Relaxed structures from a DFT study of interstitial O in amorphous In-Ga-Zn oxide (In:Ga:Zn = 1:3:6)

They can include metastable forms and reference structures, such as a clean host or a free molecule. Learned potentials proposed many of the starting structures, and made any amorphous part.

A periodic cell (Ga21In7O85Zn42), relaxed in r2SCAN:
155
Lattice="12.3624 0 0 0 12.3624 0 0 0 12.3624" pbc="T T T"
Zn 10.467 8.29 0.091
O 4.253 10.819 0.149
Zn 11.215 2.982 0.294
Ga 6.629 3.882 0.43
In 2.97 8.288 0.488
Zn 10.693 12.125 0.715
O 7.396 2.244 0.829
Ga 5.647 9.688 0.759
Ga 1.186 0.934 0.95
O 7.447 5.472 0.943
O 8.699 8.433 0.852
Zn 3.412 5.312 1.039
Zn 6.148 0.714 1.105
O 2.409 3.675 1.149
Zn 8.463 10.415 1.136
O 0.126 11.773 1.148
O 6.688 11.159 1.206
Zn 9.705 5.485 1.334
O 12.046 5.48 1.431
O 9.883 3.574 1.491
O 11.887 8.641 1.486
O 2.87 0.781 1.614
O 5.128 4.208 1.567
O 2.158 9.931 1.714
Ga 3.361 11.382 1.667
O 0.107 2.192 1.795
O 4.6 8.59 1.795
O 2.317 6.748 1.934
Ga 0.406 7.072 1.935
O 9.361 0.39 1.976
Ga 8.848 2.198 2.006
Ga 0.376 10.191 2.021
Zn 3.857 2.554 2.17
Zn 0.837 4.141 2.225
Ga 6.102 5.537 2.545
Zn 8.447 7.935 2.698
O 5.467 1.416 2.868
O 6.711 7.19 3.093
O 9.511 6.32 3.167
O 8.769 9.886 3.207
O 4.261 11.165 3.237
O 7.128 4.362 3.546
Zn 4.124 9.266 3.589
Ga 12.343 2.05 3.69
O 8.461 2.041 3.831
O 0.35 7.128 3.797
O 12.227 10.329 3.809
Zn 2.472 6.676 3.897
In 9.09 0.004 3.989
Zn 6.575 2.592 4.048
O 4.738 5.819 4.004
O 3.505 3.03 4.092
O 0.3 3.814 4.076
Ga 5.167 0.075 4.18
O 1.248 0.8 4.212
Zn 10.394 9.557 4.309
Ga 8.325 5.444 4.394
Zn 11.041 6.352 4.53
Zn 7.349 10.021 4.547
O 10.921 1.31 4.557
O 6.968 11.98 4.621
O 2.716 8.462 4.706
Zn 0.767 8.846 4.678
O 5.678 9.14 4.776
Ga 5.829 7.225 4.853
Ga 2.683 1.626 5.057
Ga 3.945 4.507 5.089
Zn 12.074 11.998 5.066
Zn 9.65 2.684 5.323
O 9.631 4.609 5.347
O 10.126 11.206 5.335
O 2.47 5.535 5.426
O 10.332 8.045 5.459
O 4.097 0.595 5.606
O 7.393 6.497 5.599
O 6.612 2.277 5.955
In 0.866 4.428 6.085
O 1.802 2.565 6.397
O 11.782 5.852 6.355
O 4.778 7.461 6.437
Zn 7.147 0.487 6.456
Zn 8.554 7.745 6.504
O 7.76 9.492 6.456
Ga 2.829 8.289 6.607
O 0.797 8.907 6.639
O 4.48 4.23 6.904
In 5.608 9.514 7.001
O 0.17 12.012 6.966
Zn 9.327 10.544 7.055
O 9.732 2.475 7.241
Zn 10.066 5.154 7.152
O 3.498 9.898 7.225
Ga 6.02 3.243 7.366
In 11.434 7.743 7.359
O 5.925 11.614 7.442
O 8.666 12.32 7.56
Zn 1.134 1.173 7.672
Zn 4.267 6.106 7.692
Ga 0.331 10.382 7.761
Zn 4.415 0.41 7.903
Zn 10.479 0.784 7.926
O 9.528 6.906 7.922
O 2.646 7.134 8.042
O 7.414 4.251 8.09
O 10.909 9.799 8.07
Zn 2.793 3.315 8.329
O 1.178 4.455 8.296
O 2.822 1.398 8.574
O 5.557 2.04 8.676
Ga 8.886 3.239 8.671
O 12.044 1.821 8.788
Zn 7.294 11.507 8.813
O 10.193 4.523 9.076
Zn 1.37 6.224 9.132
O 5.532 8.999 9.066
Zn 11.979 3.698 9.261
O 12 7.11 9.301
In 3.361 9.937 9.315
O 1.229 10.116 9.319
Zn 7.067 5.584 9.375
O 5.146 5.949 9.404
O 8.467 10.045 9.371
O 4.058 11.812 9.75
O 10.602 12.102 9.667
Zn 9.938 6.469 9.878
Ga 10.202 10.298 9.912
Zn 7.254 8.751 9.981
O 8.243 2.319 10.109
O 3.196 3.667 10.317
O 7.967 6.912 10.325
Zn 0.474 8.626 10.339
Ga 6.316 1.998 10.365
O 6.973 0.088 10.49
Zn 12.111 0.921 10.485
Zn 3.224 1.109 10.508
Zn 4.868 7.642 10.521
Ga 4.523 4.818 10.753
O 3.232 8.599 10.85
In 9.007 0.538 10.92
O 6.158 3.89 11.005
O 11.157 9.256 10.996
O 12.308 3.762 11.249
O 1.496 6.194 11.246
Zn 5.288 11.803 11.222
O 1.458 1.274 11.488
Zn 1.808 3.369 11.631
O 5.031 1.408 11.698
Zn 12.026 5.62 11.766
O 6.252 8.576 11.769
O 10.741 1.32 11.854
O 10.263 6.354 11.909
O 1.063 7.482 11.927
O 4.351 6.17 11.992
O 9.424 11.137 11.992
Zn 7.553 7.123 12.258

A periodic cell (Ga21In7O85Zn42), relaxed in HSE06:
155
Lattice="12.3624 0 0 0 12.3624 0 0 0 12.3624" pbc="T T T"
Zn 10.467 8.3 0.084
O 4.252 10.833 0.15
Zn 11.209 2.968 0.291
Ga 6.622 3.885 0.438
In 2.949 8.318 0.493
Ga 5.633 9.691 0.748
Zn 10.682 12.155 0.748
O 7.392 2.259 0.861
O 7.446 5.469 0.941
O 8.701 8.42 0.853
Ga 1.184 0.932 0.959
Zn 3.409 5.327 1.036
Zn 6.153 0.717 1.112
O 2.409 3.687 1.152
Zn 8.444 10.395 1.156
O 6.674 11.152 1.202
O 0.118 11.782 1.163
Zn 9.69 5.485 1.324
O 12.059 5.492 1.433
O 9.884 3.579 1.485
O 11.896 8.648 1.478
O 2.866 0.781 1.614
O 5.128 4.221 1.575
O 2.15 9.951 1.697
Ga 3.365 11.388 1.665
O 0.108 2.193 1.799
O 4.579 8.608 1.783
O 2.313 6.768 1.924
Ga 0.406 7.083 1.934
O 9.371 0.429 2.017
Ga 8.843 2.224 2.029
Ga 0.374 10.197 2.018
Zn 3.851 2.565 2.182
Zn 0.83 4.142 2.224
Ga 6.103 5.532 2.556
Zn 8.431 7.92 2.694
O 5.467 1.42 2.874
O 6.69 7.189 3.085
O 9.508 6.316 3.167
O 8.756 9.857 3.212
O 4.26 11.171 3.233
O 7.133 4.364 3.551
Zn 4.138 9.276 3.593
Ga 12.347 2.057 3.694
O 0.353 7.135 3.79
O 12.238 10.32 3.805
O 8.47 2.064 3.857
Zn 2.465 6.684 3.894
In 9.092 0.043 4.01
O 4.748 5.812 4.021
Zn 6.578 2.595 4.061
O 3.512 3.03 4.106
O 0.307 3.814 4.08
Ga 5.163 0.08 4.173
O 1.253 0.815 4.204
Zn 10.394 9.566 4.288
Ga 8.333 5.441 4.393
Zn 11.045 6.357 4.531
O 10.933 1.328 4.576
Zn 7.345 10.035 4.554
O 6.971 11.993 4.61
O 2.729 8.457 4.71
Zn 0.783 8.847 4.68
O 5.682 9.135 4.786
Ga 5.835 7.223 4.852
Ga 2.683 1.63 5.06
Ga 3.946 4.509 5.097
Zn 12.092 12 5.056
Zn 9.67 2.703 5.344
O 10.129 11.219 5.305
O 9.636 4.623 5.353
O 2.466 5.525 5.41
O 10.35 8.057 5.454
O 4.09 0.589 5.593
O 7.405 6.507 5.582
O 6.589 2.275 5.965
In 0.875 4.43 6.081
O 1.793 2.566 6.393
O 11.791 5.845 6.354
O 4.792 7.459 6.439
Zn 7.117 0.482 6.454
Zn 8.569 7.749 6.485
O 7.76 9.491 6.457
Ga 2.845 8.273 6.605
O 0.807 8.879 6.638
O 4.485 4.231 6.904
O 0.259 11.969 6.927
In 5.61 9.502 7.006
Zn 9.334 10.553 7.016
Zn 10.075 5.158 7.161
O 3.505 9.873 7.239
O 9.709 2.496 7.265
In 11.438 7.739 7.342
Ga 6.011 3.239 7.376
O 5.918 11.597 7.441
O 8.662 12.317 7.532
Zn 1.124 1.166 7.661
Zn 4.282 6.105 7.694
Ga 0.367 10.36 7.742
Zn 4.411 0.399 7.913
O 9.54 6.915 7.911
Zn 10.428 0.813 7.964
O 2.649 7.112 8.027
O 10.927 9.809 8.038
O 7.402 4.243 8.105
Zn 2.769 3.303 8.345
O 1.159 4.443 8.291
O 2.811 1.389 8.575
O 5.562 2.03 8.682
Ga 8.869 3.25 8.7
O 12.034 1.799 8.788
Zn 7.306 11.505 8.796
O 10.184 4.524 9.085
Zn 1.357 6.22 9.111
O 5.535 8.985 9.061
Zn 11.968 3.68 9.267
O 12.001 7.123 9.275
In 3.367 9.917 9.317
O 1.24 10.098 9.31
Zn 7.062 5.606 9.36
O 5.147 5.937 9.407
O 8.469 10.046 9.371
O 4.043 11.794 9.744
O 10.573 12.097 9.672
Ga 10.215 10.283 9.841
Zn 9.943 6.477 9.873
Zn 7.253 8.756 9.982
O 8.249 2.291 10.118
O 3.193 3.662 10.319
O 7.972 6.916 10.318
Zn 0.448 8.634 10.333
Ga 6.324 1.982 10.368
O 6.981 0.074 10.478
Zn 12.101 0.911 10.492
Zn 3.211 1.086 10.503
Zn 4.87 7.625 10.544
Ga 4.533 4.796 10.745
In 8.999 0.503 10.942
O 3.265 8.619 10.873
O 6.155 3.865 11.018
O 11.128 9.265 10.973
O 1.475 6.233 11.24
Zn 5.286 11.797 11.202
O 12.309 3.759 11.252
O 1.454 1.266 11.498
Zn 1.81 3.357 11.638
O 5.049 1.387 11.697
O 10.731 1.315 11.846
Zn 12.034 5.612 11.779
O 6.255 8.578 11.772
O 10.274 6.36 11.905
O 1.079 7.497 11.9
O 4.354 6.141 11.976
O 9.414 11.156 12.055
Zn 7.559 7.123 12.251

A periodic cell (Ga21In7O85Zn42, charge -1, net moment 1 μB), relaxed in r2SCAN:
155
Lattice="12.3624 0 0 0 12.3624 0 0 0 12.3624" pbc="T T T"
Zn 10.503 8.336 0.1
O 4.22 10.778 0.133
Zn 11.251 3.106 0.225
Ga 6.539 3.855 0.405
In 2.925 8.182 0.512
Zn 10.7 12.224 0.723
O 8.68 8.419 0.802
Ga 5.616 9.664 0.754
Ga 1.2 0.971 0.922
O 7.465 2.322 0.875
O 7.309 5.461 0.93
Zn 6.283 0.724 1.149
O 2.422 3.629 1.101
Zn 8.475 10.385 1.108
O 0.124 11.812 1.143
Zn 3.475 5.258 1.201
O 6.697 11.115 1.185
O 12.088 5.544 1.433
Zn 10.035 5.551 1.36
O 9.974 3.636 1.524
O 2.878 0.74 1.581
O 5.118 4.157 1.644
O 11.608 8.747 1.746
O 2.096 9.898 1.729
Ga 3.323 11.324 1.663
O 0.116 2.22 1.765
Ga 0.417 7.206 1.839
O 4.564 8.572 1.795
O 9.35 0.458 1.963
Ga 8.901 2.299 2.043
O 2.377 6.657 2.034
Ga 0.317 10.224 2.032
Zn 3.882 2.481 2.128
Zn 0.871 4.19 2.179
Ga 6.19 5.506 2.569
Zn 8.506 7.925 2.667
O 5.531 1.393 2.889
O 6.777 7.187 3.097
O 9.618 6.35 3.184
O 8.794 9.873 3.196
O 4.272 11.135 3.214
O 7.259 4.339 3.542
Zn 4.173 9.231 3.608
Ga 0.019 2.073 3.656
O 0.399 7.231 3.756
O 8.508 2.049 3.865
O 12.272 10.408 3.858
In 9.092 0.005 3.959
O 0.337 3.839 4.041
Zn 2.403 6.702 3.954
Zn 6.619 2.591 4.067
O 3.54 2.99 4.059
O 4.898 5.755 4.072
Ga 5.203 0.032 4.158
O 1.267 0.796 4.179
Zn 10.439 9.552 4.273
Ga 8.456 5.426 4.389
O 10.965 1.328 4.542
Zn 11.13 6.486 4.568
Zn 7.412 9.99 4.582
O 6.999 11.95 4.631
Zn 0.789 8.917 4.702
O 2.747 8.489 4.765
O 5.728 9.129 4.777
Ga 5.961 7.205 4.876
Ga 2.713 1.592 5.02
Ga 3.99 4.466 5.051
Zn 12.062 12.025 5.059
O 10.099 11.206 5.313
Zn 9.7 2.667 5.354
O 9.726 4.59 5.397
O 2.526 5.496 5.402
O 4.119 0.55 5.574
O 7.57 6.515 5.584
O 10.444 8.116 5.552
O 6.625 2.229 5.97
In 0.889 4.433 6.046
O 1.785 2.551 6.316
O 11.861 5.911 6.392
Zn 7.181 0.438 6.48
O 4.991 7.436 6.481
O 7.805 9.448 6.499
Zn 8.687 7.737 6.571
Ga 2.767 8.404 6.647
O 0.825 8.995 6.692
O 4.465 4.15 6.897
In 5.648 9.448 7.035
Zn 9.388 10.506 7.047
O 0.009 12.044 6.998
Zn 10.127 5.199 7.176
O 9.678 2.404 7.26
O 3.549 9.933 7.284
Ga 6.025 3.191 7.38
In 11.579 7.735 7.545
O 5.958 11.549 7.464
Zn 1.034 1.217 7.587
Zn 4.316 6.08 7.607
O 8.676 12.244 7.598
Zn 4.432 0.328 7.832
Ga 0.305 10.446 7.847
Zn 10.482 0.737 7.927
O 2.685 7.101 7.899
O 9.67 6.939 8.043
O 7.363 4.242 8.137
O 10.923 9.782 8.143
Zn 2.858 3.188 8.193
O 1.241 4.361 8.241
O 2.783 1.234 8.351
O 5.555 1.972 8.675
Ga 8.857 3.236 8.66
O 12.031 1.854 8.809
Zn 7.322 11.427 8.856
O 10.186 4.5 9.062
Zn 1.59 6.109 9.082
O 5.478 8.994 9.138
Zn 12.01 3.732 9.283
O 4.958 5.885 9.422
In 3.388 10.006 9.387
O 1.259 10.221 9.368
O 12.329 7.084 9.46
O 8.467 9.959 9.481
Zn 6.844 5.346 9.634
O 10.58 12.102 9.698
O 4.067 11.89 9.822
Zn 9.772 6.34 9.979
Zn 7.214 8.671 10.031
Ga 10.204 10.288 10.003
O 8.202 2.366 10.139
Zn 3.046 1.121 10.322
O 3.315 3.171 10.251
Ga 6.286 1.995 10.382
O 7.842 6.785 10.355
O 6.979 0.068 10.48
Zn 12.068 0.899 10.483
Zn 4.749 7.606 10.499
Zn 0.691 8.649 10.539
Ga 4.183 4.769 10.707
O 2.293 5.44 10.804
O 3.029 8.538 10.811
In 8.982 0.576 10.94
O 6.012 3.935 10.987
O 11.268 9.282 11.022
O 12.319 4.016 11.243
Zn 5.266 11.901 11.322
O 1.387 1.305 11.454
Zn 1.809 3.466 11.546
Zn 12.322 5.965 11.654
O 10.712 1.421 11.839
O 6.156 8.5 11.779
O 5.25 1.445 11.895
O 10.361 6.395 11.876
O 4.233 6.158 12.027
O 9.463 11.168 12.007
Zn 7.502 7.094 12.298
O 0.925 7.593 12.333

A periodic cell (Ga21In7O85Zn42, charge -1, net moment 1 μB), relaxed in HSE06:
155
Lattice="12.3624 0 0 0 12.3624 0 0 0 12.3624" pbc="T T T"
Zn 10.509 8.318 0.089
O 4.229 10.796 0.126
Zn 11.242 3.076 0.234
Ga 6.545 3.86 0.414
In 2.936 8.161 0.506
Ga 5.608 9.675 0.747
Zn 10.678 12.23 0.734
O 8.693 8.401 0.804
Ga 1.198 0.941 0.933
O 7.464 2.328 0.892
O 7.332 5.45 0.937
O 2.437 3.644 1.12
Zn 8.459 10.359 1.097
O 0.107 11.803 1.136
Zn 6.286 0.727 1.154
Zn 3.504 5.268 1.217
O 6.694 11.113 1.183
Zn 10.042 5.535 1.353
O 12.1 5.54 1.435
O 9.977 3.622 1.535
O 2.874 0.724 1.584
O 5.137 4.158 1.664
O 11.644 8.731 1.71
O 2.092 9.897 1.704
Ga 3.328 11.311 1.657
O 0.131 2.208 1.763
Ga 0.439 7.199 1.824
O 4.547 8.599 1.784
O 9.347 0.468 1.985
O 2.383 6.664 2.043
Ga 0.32 10.218 2.013
Ga 8.89 2.304 2.064
Zn 3.885 2.48 2.147
Zn 0.874 4.184 2.188
Ga 6.216 5.488 2.584
Zn 8.495 7.907 2.667
O 5.531 1.387 2.897
O 6.758 7.183 3.079
O 9.64 6.344 3.17
O 8.777 9.85 3.206
O 4.27 11.132 3.211
O 7.3 4.319 3.528
Ga 0.025 2.062 3.65
Zn 4.188 9.23 3.614
O 0.406 7.246 3.741
O 12.258 10.41 3.833
O 8.511 2.038 3.887
In 9.075 0.007 3.961
O 0.337 3.822 4.037
Zn 2.39 6.719 3.968
Zn 6.624 2.586 4.083
O 3.554 2.978 4.079
O 4.946 5.721 4.117
Ga 5.191 0.029 4.157
O 1.271 0.792 4.172
Zn 10.425 9.573 4.27
Ga 8.513 5.387 4.364
O 10.973 1.324 4.531
Zn 11.143 6.506 4.561
Zn 7.389 9.991 4.59
O 6.99 11.951 4.628
Zn 0.792 8.935 4.671
O 2.749 8.495 4.787
O 5.721 9.098 4.788
Ga 6.012 7.178 4.887
Ga 2.708 1.588 5.022
Ga 3.994 4.457 5.069
Zn 12.062 12.029 5.055
O 10.089 11.224 5.301
Zn 9.726 2.65 5.367
O 9.77 4.567 5.389
O 2.516 5.467 5.368
O 7.649 6.504 5.522
O 10.455 8.133 5.546
O 4.103 0.535 5.567
O 6.591 2.225 5.984
In 0.881 4.428 6.023
O 1.764 2.546 6.298
O 11.877 5.927 6.378
Zn 7.151 0.427 6.483
O 7.802 9.449 6.501
O 5.206 7.388 6.554
Zn 8.677 7.738 6.558
Ga 2.672 8.475 6.663
O 0.794 9.036 6.672
O 4.45 4.15 6.921
Zn 9.372 10.522 7.035
O 0.02 12.052 6.996
In 5.647 9.422 7.051
Zn 10.149 5.205 7.167
O 9.672 2.403 7.275
O 3.558 9.923 7.305
Ga 6.011 3.189 7.396
In 11.536 7.766 7.505
O 5.943 11.531 7.466
Zn 1.031 1.237 7.592
Zn 4.348 6.112 7.614
O 8.662 12.25 7.595
Zn 4.426 0.33 7.849
O 2.699 7.103 7.822
Zn 10.47 0.741 7.942
Ga 0.287 10.466 7.859
O 9.661 6.936 8.024
O 7.353 4.23 8.15
O 10.91 9.801 8.135
Zn 2.856 3.225 8.189
O 1.207 4.352 8.204
O 2.785 1.281 8.36
O 5.548 1.979 8.695
Ga 8.853 3.239 8.666
O 12.028 1.842 8.825
Zn 1.521 6.14 8.946
Zn 7.315 11.423 8.851
O 10.184 4.499 9.053
O 5.474 9.021 9.16
Zn 12.006 3.721 9.294
O 4.953 5.898 9.441
O 12.313 7.141 9.38
In 3.396 10.007 9.403
O 1.268 10.209 9.351
O 8.461 9.961 9.489
Zn 6.83 5.345 9.641
O 10.565 12.096 9.703
O 4.039 11.898 9.817
Zn 9.763 6.335 9.965
Zn 7.213 8.668 10.035
Ga 10.192 10.286 9.998
O 8.211 2.358 10.142
Zn 3.043 1.15 10.316
O 3.281 3.243 10.284
Ga 6.299 2.004 10.39
O 7.841 6.782 10.356
O 6.984 0.074 10.473
Zn 12.059 0.892 10.495
Zn 4.763 7.613 10.531
Zn 0.67 8.642 10.526
Ga 4.188 4.811 10.746
O 2.237 5.46 10.691
O 3.045 8.548 10.821
In 8.977 0.562 10.936
O 6.016 3.934 11.001
O 11.257 9.289 11.018
O 12.325 3.986 11.258
Zn 5.259 11.916 11.299
O 1.39 1.287 11.468
Zn 1.797 3.405 11.603
Zn 12.321 5.922 11.685
O 10.698 1.405 11.836
O 6.172 8.512 11.791
O 5.261 1.445 11.89
O 10.377 6.382 11.861
O 9.449 11.174 12.016
O 4.258 6.162 12.054
Zn 7.493 7.086 12.303
O 0.953 7.551 12.304

A periodic cell (Ga21In7O85Zn42, charge -2), relaxed in r2SCAN:
155
Lattice="12.3624 0 0 0 12.3624 0 0 0 12.3624" pbc="T T T"
O 0.928 7.668 0.01
Zn 10.528 8.32 0.086
O 4.233 10.781 0.133
Zn 11.197 3.056 0.253
Ga 6.559 3.863 0.401
In 2.968 8.089 0.494
Zn 10.707 12.18 0.735
O 8.703 8.393 0.8
Ga 5.62 9.672 0.77
Ga 1.214 0.976 0.907
O 7.444 2.29 0.881
O 7.337 5.46 0.947
Zn 6.237 0.719 1.129
O 2.43 3.62 1.093
Zn 8.468 10.358 1.109
O 0.149 11.803 1.119
Zn 3.514 5.229 1.226
O 6.7 11.12 1.207
Zn 10.067 5.543 1.315
O 12.11 5.551 1.427
O 2.883 0.727 1.587
O 9.946 3.628 1.553
O 5.146 4.134 1.663
O 2.114 9.871 1.749
Ga 3.318 11.305 1.661
O 0.12 2.213 1.758
Ga 0.42 7.225 1.833
O 4.576 8.569 1.799
O 11.579 8.764 1.768
O 9.376 0.452 1.979
O 2.377 6.616 2.05
Ga 0.336 10.216 2.011
Ga 8.876 2.278 2.055
Zn 3.877 2.474 2.131
Zn 0.888 4.191 2.167
Ga 6.204 5.497 2.573
Zn 8.515 7.905 2.662
O 5.521 1.38 2.89
O 6.779 7.183 3.097
O 9.64 6.336 3.162
O 8.785 9.863 3.194
O 4.276 11.119 3.213
O 7.276 4.323 3.535
Ga 0.022 2.065 3.641
Zn 4.173 9.214 3.604
O 0.406 7.258 3.746
O 12.285 10.426 3.84
O 8.49 2.027 3.879
O 0.334 3.832 4.023
Zn 2.39 6.688 3.96
In 9.087 12.353 3.966
Zn 6.601 2.588 4.07
O 3.556 2.981 4.069
O 4.918 5.736 4.096
Ga 5.197 0.021 4.159
O 1.275 0.79 4.152
Zn 10.46 9.559 4.232
Ga 8.485 5.406 4.365
O 10.97 1.326 4.538
Zn 11.138 6.499 4.543
Zn 7.399 9.979 4.573
O 6.992 11.942 4.639
Zn 0.821 8.948 4.672
O 2.762 8.47 4.778
O 5.721 9.11 4.782
Ga 5.978 7.185 4.889
Ga 2.713 1.58 5.018
Ga 3.989 4.458 5.073
Zn 12.079 12.034 5.06
Zn 9.704 2.652 5.348
O 10.118 11.2 5.304
O 9.741 4.571 5.384
O 2.509 5.469 5.388
O 10.432 8.128 5.521
O 4.11 0.53 5.573
O 7.603 6.499 5.556
O 6.597 2.242 5.975
In 0.868 4.404 6.031
O 1.78 2.522 6.306
O 11.859 5.925 6.351
Zn 7.16 0.452 6.486
O 5.076 7.41 6.525
O 7.803 9.456 6.489
Zn 8.672 7.741 6.553
Ga 2.723 8.404 6.663
O 0.821 9.016 6.664
O 4.457 4.164 6.925
In 5.647 9.447 7.039
Zn 9.382 10.521 7.028
O 0.074 12.052 6.984
Zn 10.133 5.211 7.156
O 9.663 2.415 7.252
O 3.547 9.907 7.297
Ga 6.016 3.201 7.402
In 11.547 7.763 7.484
O 5.949 11.554 7.466
Zn 1.075 1.224 7.633
Zn 4.331 6.094 7.645
O 8.67 12.252 7.588
Ga 0.315 10.458 7.838
Zn 4.44 0.359 7.885
O 2.66 7.06 7.862
Zn 10.462 0.763 7.952
O 9.651 6.948 8.018
O 10.924 9.805 8.113
O 1.166 4.332 8.187
O 7.335 4.263 8.167
Zn 2.842 3.252 8.254
O 2.813 1.311 8.428
Ga 8.843 3.26 8.65
O 5.595 1.95 8.681
O 12.017 1.834 8.806
Zn 7.316 11.431 8.856
O 10.181 4.517 9.035
Zn 1.474 6.106 9.013
O 5.525 9.041 9.147
Zn 11.983 3.713 9.301
O 12.271 7.166 9.383
In 3.381 10.027 9.397
O 1.256 10.216 9.361
O 4.896 5.937 9.494
O 8.485 9.968 9.463
Zn 6.766 5.293 9.745
O 10.6 12.088 9.693
O 4.071 11.901 9.817
Zn 9.796 6.344 9.966
Zn 7.268 8.646 10.006
Ga 10.229 10.274 9.967
O 8.26 2.309 10.096
O 3.344 3.309 10.276
Zn 3.207 1.24 10.418
Ga 6.318 2.025 10.397
O 7.842 6.765 10.355
O 6.992 0.062 10.497
Zn 12.1 0.901 10.492
Zn 4.819 7.683 10.528
Zn 0.689 8.636 10.536
Ga 3.805 5.07 10.739
O 1.976 5.501 10.805
O 3.058 8.546 10.801
In 9.003 0.54 10.938
O 6.157 3.871 10.991
O 11.281 9.307 11.029
O 12.211 3.926 11.259
Zn 5.295 11.858 11.295
O 1.43 1.312 11.448
Zn 1.741 3.484 11.52
Zn 0.085 5.914 11.655
O 5.177 1.414 11.841
O 10.44 6.391 11.846
O 6.207 8.544 11.784
O 10.728 1.362 11.852
O 9.456 11.146 12.024
O 4.286 6.24 12.129
Zn 7.495 7.087 12.3

A periodic cell (Ga21In7O85Zn42, charge -2), relaxed in HSE06:
155
Lattice="12.3624 0 0 0 12.3624 0 0 0 12.3624" pbc="T T T"
O 0.94 7.678 0.004
Zn 10.531 8.325 0.078
O 4.24 10.8 0.134
Zn 11.188 3.036 0.248
Ga 6.557 3.855 0.413
In 2.965 8.094 0.491
O 8.708 8.374 0.801
Ga 5.61 9.68 0.76
Zn 10.694 12.203 0.762
Ga 1.213 0.968 0.911
O 7.453 2.307 0.925
O 7.32 5.457 0.949
Zn 6.263 0.718 1.147
O 2.428 3.628 1.095
Zn 8.457 10.333 1.125
O 0.14 11.808 1.123
Zn 3.513 5.234 1.236
O 6.697 11.109 1.217
Zn 10.092 5.543 1.313
O 12.127 5.562 1.417
O 2.881 0.723 1.582
O 9.957 3.632 1.556
O 5.143 4.143 1.671
O 2.11 9.885 1.738
Ga 3.323 11.306 1.66
O 0.125 2.208 1.759
Ga 0.433 7.234 1.822
O 4.558 8.591 1.787
O 11.596 8.766 1.75
O 9.385 0.484 2.019
Ga 0.337 10.222 2.002
Ga 8.88 2.304 2.087
Zn 3.878 2.475 2.138
O 2.38 6.63 2.051
Zn 0.879 4.188 2.165
Ga 6.215 5.484 2.584
Zn 8.502 7.885 2.662
O 5.527 1.38 2.902
O 6.76 7.177 3.09
O 9.652 6.332 3.156
O 8.773 9.829 3.205
O 4.275 11.123 3.212
O 7.301 4.314 3.527
Ga 0.031 2.065 3.64
Zn 4.189 9.218 3.608
O 0.409 7.273 3.733
O 12.284 10.424 3.829
O 8.502 2.039 3.912
In 9.082 0.016 3.982
O 0.336 3.828 4.021
Zn 2.379 6.701 3.964
O 1.283 0.796 4.14
Zn 6.609 2.587 4.087
O 3.567 2.974 4.081
O 4.952 5.711 4.13
Ga 5.191 0.022 4.157
Zn 10.454 9.57 4.223
Ga 8.516 5.387 4.352
O 10.987 1.335 4.545
Zn 11.148 6.514 4.542
Zn 7.388 9.984 4.582
O 6.992 11.947 4.634
Zn 0.834 8.958 4.658
O 2.77 8.47 4.793
O 5.721 9.09 4.794
Ga 6.008 7.169 4.897
Ga 2.712 1.581 5.018
Zn 12.091 12.037 5.049
Ga 3.992 4.451 5.083
O 10.114 11.215 5.282
Zn 9.735 2.657 5.369
O 9.766 4.571 5.385
O 2.505 5.45 5.359
O 7.65 6.498 5.521
O 10.447 8.142 5.521
O 4.101 0.522 5.564
O 6.567 2.237 5.989
In 0.871 4.408 6.017
O 1.76 2.524 6.285
O 11.872 5.93 6.347
Zn 7.133 0.442 6.489
Zn 8.677 7.742 6.544
O 7.804 9.453 6.494
O 5.194 7.385 6.566
Ga 2.684 8.42 6.672
O 0.815 9.019 6.655
O 4.448 4.159 6.937
In 5.649 9.426 7.05
Zn 9.38 10.53 6.999
O 0.118 12.035 6.96
Zn 10.145 5.218 7.158
O 9.644 2.422 7.269
O 3.555 9.879 7.316
Ga 6.004 3.194 7.418
In 11.537 7.771 7.464
O 5.936 11.535 7.465
Zn 1.06 1.236 7.616
Zn 4.355 6.105 7.644
O 8.661 12.246 7.575
O 2.668 7.037 7.815
Ga 0.325 10.458 7.829
Zn 4.44 0.361 7.892
Zn 10.426 0.778 7.982
O 9.659 6.953 8.012
O 10.929 9.816 8.089
O 1.147 4.322 8.168
O 7.32 4.251 8.183
Zn 2.837 3.265 8.251
O 2.804 1.328 8.408
O 5.594 1.945 8.697
Ga 8.83 3.261 8.666
O 12.007 1.817 8.809
Zn 7.318 11.418 8.846
O 10.17 4.514 9.033
Zn 1.456 6.108 8.967
O 5.527 9.056 9.157
Zn 11.974 3.7 9.302
O 12.29 7.205 9.336
O 1.266 10.215 9.347
In 3.384 10.033 9.403
O 4.878 5.939 9.508
O 8.489 9.962 9.47
O 10.579 12.076 9.698
Zn 6.743 5.286 9.759
O 4.042 11.911 9.815
Ga 10.238 10.257 9.918
Zn 9.773 6.334 9.963
Zn 7.266 8.648 10.017
O 8.274 2.272 10.093
O 3.327 3.325 10.286
Zn 3.153 1.242 10.382
Ga 6.338 2.017 10.405
O 7.83 6.76 10.355
O 6.996 0.043 10.487
Zn 12.08 0.896 10.499
Zn 4.819 7.692 10.533
Zn 0.678 8.645 10.528
Ga 3.751 5.099 10.728
O 1.936 5.51 10.771
O 3.075 8.571 10.811
In 8.995 0.501 10.949
O 6.196 3.851 11.002
O 11.267 9.313 11.011
O 12.207 3.911 11.259
Zn 5.277 11.885 11.283
O 1.417 1.303 11.452
Zn 1.732 3.479 11.533
Zn 0.087 5.909 11.658
O 10.708 1.352 11.847
O 10.452 6.393 11.833
O 6.206 8.542 11.792
O 5.232 1.414 11.866
O 4.241 6.242 12.123
O 9.448 11.156 12.073
Zn 7.493 7.081 12.301
